Relaxed structures: K2CdSiTe4

The outermost plane of Te on both faces of a (100) film of K2CdSiTe4 was replaced by S or Se. The film has 24 atoms in its cell. They relaxed, at the in-plane lattice that an earlier step gave it.

A (100) film of K2CdSiTe4, about 13 Å thick (on the ordered crystal's own axes), relaxed in PBEsol (VASP):
24
Lattice="8.4555 0 0 0 7.1058 0 0 0 24.3127" pbc="T T F"
Te 2.789 1.509 6.455
Te 5.666 5.597 6.455
Cd 4.228 3.553 7.773
Si 4.228 0 7.894
K 0 3.553 7.905
K 0 0 8.133
Te 5.64 1.592 9.317
Te 2.816 5.514 9.317
Te 1.433 2.007 10.727
Te 7.023 5.099 10.727
Cd 0 0 12.156
K 4.228 0 12.156
Si 0 3.553 12.156
K 4.228 3.553 12.156
Te 7.023 2.007 13.586
Te 1.433 5.099 13.586
Te 2.816 1.592 14.996
Te 5.64 5.514 14.996
K 0 0 16.179
Si 4.228 0 16.419
K 0 3.553 16.407
Cd 4.228 3.553 16.54
Te 5.666 1.509 17.857
Te 2.789 5.597 17.857

A (100) film of K2CdSiTe4, about 13 Å thick (on the ordered crystal's own axes), relaxed in r2SCAN (VASP):
24
Lattice="8.4555 0 0 0 7.1058 0 0 0 24.3127" pbc="T T F"
Te 2.768 1.485 6.28
Te 5.688 5.621 6.28
Cd 4.228 3.553 7.576
Si 4.228 0 7.726
K 0 3.553 7.799
K 0 0 8.056
Te 5.606 1.588 9.175
Te 2.85 5.518 9.175
Te 1.424 2.017 10.716
Te 7.032 5.089 10.716
Cd 0 0 12.156
K 4.228 0 12.156
Si 0 3.553 12.156
K 4.228 3.553 12.156
Te 7.032 2.017 13.597
Te 1.424 5.089 13.597
Te 2.85 1.588 15.137
Te 5.606 5.518 15.137
K 0 0 16.257
K 0 3.553 16.513
Si 4.228 0 16.586
Cd 4.228 3.553 16.736
Te 5.688 1.485 18.033
Te 2.768 5.621 18.033

A (100) film of K2CdSiTe4, about 13 Å thick (on the ordered crystal's own axes), with S for the outermost Te, relaxed in PBEsol (VASP):
24
Lattice="8.4555 0 0 0 7.1058 0 0 0 24.3617" pbc="T T F"
S 3.019 1.432 6.913
S 5.436 5.673 6.913
Cd 4.228 3.553 7.939
K 0 0 8.024
Si 4.228 0 7.958
K 0 3.553 8.023
Te 5.719 1.571 9.36
Te 2.736 5.535 9.36
Te 1.43 1.997 10.749
Te 7.025 5.109 10.749
Cd 0 0 12.181
K 4.228 0 12.181
Si 0 3.553 12.181
K 4.228 3.553 12.181
Te 7.025 1.997 13.612
Te 1.43 5.109 13.612
Te 2.736 1.571 15.002
Te 5.719 5.535 15.002
K 0 0 16.337
K 0 3.553 16.339
Si 4.228 0 16.404
Cd 4.228 3.553 16.423
S 5.436 1.432 17.449
S 3.019 5.673 17.449

A (100) film of K2CdSiTe4, about 13 Å thick (on the ordered crystal's own axes), with S for the outermost Te, relaxed in r2SCAN (VASP):
24
Lattice="8.4555 0 0 0 7.1058 0 0 0 24.3617" pbc="T T F"
S 3.013 1.41 6.745
S 5.443 5.695 6.745
Si 4.228 0 7.796
Cd 4.228 3.553 7.787
K 0 0 7.863
K 0 3.553 7.939
Te 5.696 1.558 9.228
Te 2.76 5.548 9.228
Te 1.421 2.006 10.738
Te 7.034 5.1 10.738
Cd 0 0 12.181
K 4.228 0 12.181
Si 0 3.553 12.181
K 4.228 3.553 12.181
Te 7.034 2.006 13.624
Te 1.421 5.1 13.624
Te 2.76 1.558 15.134
Te 5.696 5.548 15.134
K 0 3.553 16.423
K 0 0 16.498
Si 4.228 0 16.566
Cd 4.228 3.553 16.575
S 5.443 1.41 17.617
S 3.013 5.695 17.617

A (100) film of K2CdSiTe4, about 13 Å thick (on the ordered crystal's own axes), with Se for the outermost Te, relaxed in PBEsol (VASP):
24
Lattice="8.4555 0 0 0 7.1058 0 0 0 24.3617" pbc="T T F"
Se 2.923 1.469 6.758
Se 5.532 5.636 6.758
Cd 4.228 3.553 7.888
Si 4.228 0 7.957
K 0 3.553 7.979
K 0 0 8.062
Te 5.692 1.577 9.357
Te 2.763 5.529 9.357
Te 1.428 2.001 10.747
Te 7.027 5.105 10.747
Cd 0 0 12.181
K 4.228 0 12.181
Si 0 3.553 12.181
K 4.228 3.553 12.181
Te 7.027 2.001 13.615
Te 1.428 5.105 13.615
Te 2.763 1.577 15.004
Te 5.692 5.529 15.004
K 0 0 16.299
Si 4.228 0 16.404
K 0 3.553 16.382
Cd 4.228 3.553 16.474
Se 5.532 1.469 17.604
Se 2.923 5.636 17.604

A (100) film of K2CdSiTe4, about 13 Å thick (on the ordered crystal's own axes), with Se for the outermost Te, relaxed in r2SCAN (VASP):
24
Lattice="8.4555 0 0 0 7.1058 0 0 0 24.3617" pbc="T T F"
Se 2.915 1.448 6.596
Se 5.541 5.657 6.596
Cd 4.228 3.553 7.725
Si 4.228 0 7.8
K 0 0 7.93
K 0 3.553 7.889
Te 5.666 1.567 9.228
Te 2.789 5.539 9.228
Te 1.42 2.011 10.736
Te 7.036 5.095 10.736
Cd 0 0 12.181
K 4.228 0 12.181
Si 0 3.553 12.181
K 4.228 3.553 12.181
Te 7.036 2.011 13.625
Te 1.42 5.095 13.625
Te 2.789 1.567 15.134
Te 5.666 5.539 15.134
K 0 0 16.432
K 0 3.553 16.473
Si 4.228 0 16.562
Cd 4.228 3.553 16.637
Se 5.541 1.448 17.766
Se 2.915 5.657 17.766
